Relaxed structures: Pa-3 SrN2O6(100) on F-43m GaAs(100)

1 cell of SrN2O6(100) on 4 of GaAs(100), with [010] along [01-1]; the film is strained by +4.0% and +4.0% in the plane and −4.4% along its normal. The learned potential PET-MAD placed the film on the substrate, for up to three pairs of terminations. DFT then relaxed up to 6 Å on each side of the interface, with the rest of the substrate held and the rest of the film rigid, and the same atoms of each slab alone.

The interface (As32Ga32N20O60Sr10), relaxed in r2SCAN+rVV10:
154
Lattice="0 7.9899 0 -7.9899 0 0 0 0 56" pbc="T T F"
As -3.993 1.977 6.874
As -7.988 5.972 6.874
Ga -5.493 1.994 8.659
Ga -2.501 1.994 8.665
Ga -6.496 5.989 8.665
Ga -1.498 5.989 8.659
As -5.992 3.991 9.987
As -1.999 3.994 9.985
As -5.993 7.989 9.985
As -1.997 7.986 9.987
Ga 0 0.022 11.418
Ga -3.995 4.017 11.418
Ga -0.001 3.974 11.418
Ga -3.996 7.969 11.418
As -3.995 1.998 12.833
As 0 1.998 12.833
As -3.995 5.992 12.833
As 0 5.992 12.833
Ga -5.992 1.998 14.246
Ga -1.998 1.998 14.246
Ga -5.992 5.992 14.246
Ga -1.998 5.992 14.246
As -5.992 0 15.658
As -1.998 0 15.658
As -5.992 3.995 15.658
As -1.998 3.995 15.658
Ga -3.995 0 17.07
Ga 0 0 17.07
Ga -3.995 3.995 17.07
Ga 0 3.995 17.07
As -3.995 1.998 18.483
As 0 1.998 18.483
As -3.995 5.992 18.483
As 0 5.992 18.483
Ga -5.992 1.998 19.895
Ga -1.998 1.998 19.895
Ga -5.992 5.992 19.895
Ga -1.998 5.992 19.895
As -5.992 0 21.308
As -1.998 0 21.308
As -5.992 3.995 21.308
As -1.998 3.995 21.308
Ga -3.995 0 22.72
Ga 0 0 22.72
Ga -3.995 3.995 22.72
Ga 0 3.995 22.72
As -3.985 1.99 24.136
As -7.986 6.001 24.118
As -3.994 5.993 24.123
As -0.011 1.98 24.165
Ga -6 6.018 25.532
Ga -1.984 5.964 25.524
Ga -5.967 1.975 25.558
Ga -2.026 1.978 25.606
As -5.984 4.013 26.901
As -1.982 4.009 26.978
As -2.02 7.906 27.01
As -5.881 7.967 27.023
Ga -7.95 0.356 28.228
Ga -7.929 3.717 28.341
Ga -4.022 4.246 28.335
Ga -3.92 7.467 28.54
O -4.126 2.317 28.965
O -7.952 5.547 29.331
As -0.126 1.962 29.899
N -3.877 1.939 30.149
As -4.268 5.739 30.119
O -3.443 0.752 30.255
N -0.128 5.678 30.593
O -0.633 6.739 30.99
O -4.041 2.654 31.128
O -7.768 4.796 31.384
Sr -6.603 2.778 32.398
Sr -2.69 7.228 32.373
O -5.038 0.604 32.5
O -0.834 1.087 32.664
N -5.486 0.085 33.541
N -1.394 1.74 33.56
O -2.513 1.353 34.013
O -0.865 2.785 34.007
O -4.938 7.054 34.018
O -6.485 0.595 34.103
O -2.518 5.207 34.243
O -6.481 4.669 34.341
O -4.847 3.239 34.372
O -0.904 6.649 34.381
N -1.49 5.626 34.825
N -5.431 4.238 34.873
O -1.045 5.049 35.838
O -4.963 4.795 35.882
Sr -2.77 2.915 36.072
Sr -6.765 6.91 36.072
O -4.534 0.789 36.223
O -0.535 1.047 36.212
N -4.018 0.195 37.196
N -0.023 1.647 37.183
O -0.548 2.7 37.643
O -4.548 7.131 37.647
O -2.962 0.648 37.727
O -6.959 1.193 37.719
O -2.969 4.638 38.093
O -6.954 5.185 38.094
O -4.546 3.134 38.167
O -0.553 6.695 38.172
N -4.027 4.192 38.626
N -0.015 5.645 38.628
O -4.537 4.789 39.6
O -0.533 5.045 39.597
Sr -6.766 2.915 39.743
Sr -2.771 6.91 39.745
O -5.006 0.786 39.888
O -1.008 1.044 39.893
N -5.522 0.188 40.858
N -1.521 1.64 40.866
O -0.994 2.695 41.318
O -4.994 7.125 41.312
O -6.577 0.643 41.39
O -2.576 1.188 41.397
O -4.992 3.137 41.847
O -6.58 4.643 41.763
O -2.574 5.181 41.761
O -0.993 6.687 41.839
N -5.527 4.188 42.296
N -1.519 5.633 42.295
O -5.006 4.78 43.267
O -1.004 5.036 43.266
Sr -2.77 2.915 43.415
Sr -6.765 6.91 43.415
O -4.534 0.789 43.566
O -0.535 1.047 43.554
N -3.993 0.196 44.512
N -0.001 1.636 44.505
O -2.926 0.643 45.003
O -6.921 1.194 44.992
O -0.522 2.672 44.987
O -4.508 7.146 44.987
O -4.515 3.205 45.542
O -2.927 4.675 45.537
O -6.924 5.146 45.535
O -0.523 6.61 45.533
N -3.942 4.18 46.085
N -7.944 5.635 46.075
Sr -6.712 2.794 47.062
O -4.381 4.663 47.148
O -0.392 5.154 47.138
Sr -2.715 7.017 47.065
O -0.682 0.859 47.281
O -4.677 0.97 47.282
N -5.171 0.443 48.336
N -1.178 1.384 48.331
O -0.74 2.475 48.718
O -4.736 7.336 48.719
O -2.085 0.784 48.914
O -6.08 1.044 48.926
